Relaxed crystal structures

Ga2HfBr6 (P-31m), relaxed in r2SCAN+rVV10:
{"group": "P-31m", "cell": {"a": 7.387, "c": 6.215}, "sites": [["Ga", "2c", "1/3", "2/3", 0], ["Hf", "1a", 0, 0, 0], ["Br", "6k", 0.2887, 0, 0.2438]]}

In2TiBr6 (P-31m), relaxed in r2SCAN+rVV10:
{"group": "P-31m", "cell": {"a": 7.515, "c": 6.118}, "sites": [["In", "2c", "1/3", "2/3", 0], ["Ti", "1a", 0, 0, 0], ["Br", "6k", 0.2746, 0, 0.2403]]}

In2TiBr6 (R-3), relaxed in r2SCAN+rVV10:
{"group": "R-3", "cell": {"a": 7.323, "c": 17.288}, "sites": [["In", "6c", 0, 0, 0.2736], ["Ti", "3a", 0, 0, 0], ["Br", "18f", 0.2192, -0.0984, 0.0829]]}

Ag2SnBr6 (R-3), relaxed in r2SCAN+rVV10:
{"group": "R-3", "cell": {"a": 6.934, "c": 18.327}, "sites": [["Ag", "6c", 0, 0, 0.3191], ["Sn", "3a", 0, 0, 0], ["Br", "18f", 0.2991, -0.0186, 0.0841]]}

Ag2TiBr6 (R-3), relaxed in r2SCAN+rVV10:
{"group": "R-3", "cell": {"a": 6.833, "c": 17.867}, "sites": [["Ag", "6c", 0, 0, 0.3062], ["Ti", "3a", 0, 0, 0], ["Br", "18f", 0.2821, -0.0311, 0.0831]]}

Ag2TiBr6 (P-31m), relaxed in r2SCAN+rVV10:
{"group": "P-31m", "cell": {"a": 6.843, "c": 6.152}, "sites": [["Ag", "2c", "1/3", "2/3", 0], ["Ti", "1a", 0, 0, 0], ["Br", "6k", 0.2982, 0, 0.2438]]}

Ag2TiBr6 (P-31m), relaxed in r2SCAN+rVV10:
{"group": "P-31m", "cell": {"a": 6.654, "c": 6.126}, "sites": [["Ag", "2d", "1/3", "2/3", 0.5], ["Ti", "1a", 0, 0, 0], ["Br", "6k", 0.3124, 0, 0.2318]]}

In2TiBr6 (P-3), relaxed in r2SCAN+rVV10:
{"group": "P-3", "cell": {"a": 7.236, "c": 5.974}, "sites": [["In", "2d", "1/3", "2/3", 0.8416], ["Ti", "1a", 0, 0, 0], ["Br", "6g", 0.2108, -0.1147, 0.239]]}

Ag2TiBr6 (C2/m), relaxed in rev-vdW-DF2:
{"group": "C2/m", "cell": {"a": 6.87, "b": 11.898, "c": 6.521, "beta": 111.32}, "sites": [["Ag", "4g", 0, 0.3289, 0], ["Ti", "2a", 0, 0, 0], ["Br", "4i", 0.7779, 0, 0.2354], ["Br", "8j", 0.2315, 0.1487, 0.2542]]}

Ag2GeBr6 (R-3), relaxed in r2SCAN+rVV10:
{"group": "R-3", "cell": {"a": 6.819, "c": 17.788}, "sites": [["Ag", "6c", 0, 0, 0.3066], ["Ge", "3a", 0, 0, 0], ["Br", "18f", 0.2812, -0.0306, 0.083]]}

Ag2TiBr6 (C2), relaxed in r2SCAN+rVV10:
{"group": "C2", "cell": {"a": 6.909, "b": 11.791, "c": 6.721, "beta": 112.17}, "sites": [["Ag", "4c", 0.3793, 0.167, 0.6688], ["Ti", "2a", 0, -0.0044, 0], ["Br", "4c", 0.7863, -0.0104, 0.2259], ["Br", "4c", 0.2103, 0.1679, 0.2245], ["Br", "4c", 0.2558, 0.8645, 0.2474]]}

Ag2TiBr6 (R3), relaxed in r2SCAN+rVV10:
{"group": "R3", "cell": {"a": 6.773, "c": 18.107}, "sites": [["Ag", "3a", 0, 0, 0.5], ["Ag", "3a", 0, 0, 0.3338], ["Ti", "3a", 0, 0, -0.0005], ["Br", "9b", 0.3112, 0.016, 0.079], ["Br", "9b", -0.3024, -0.0016, -0.0839]]}

Na2TiBr6 (R3), relaxed in r2SCAN+rVV10:
{"group": "R3", "cell": {"a": 6.919, "c": 18.731}, "sites": [["Na", "3a", 0, 0, 0.5], ["Na", "3a", 0, 0, 0.3137], ["Ti", "3a", 0, 0, -0.0058], ["Br", "9b", 0.2963, -0.0045, 0.0693], ["Br", "9b", -0.2892, 0.0042, -0.0881]]}
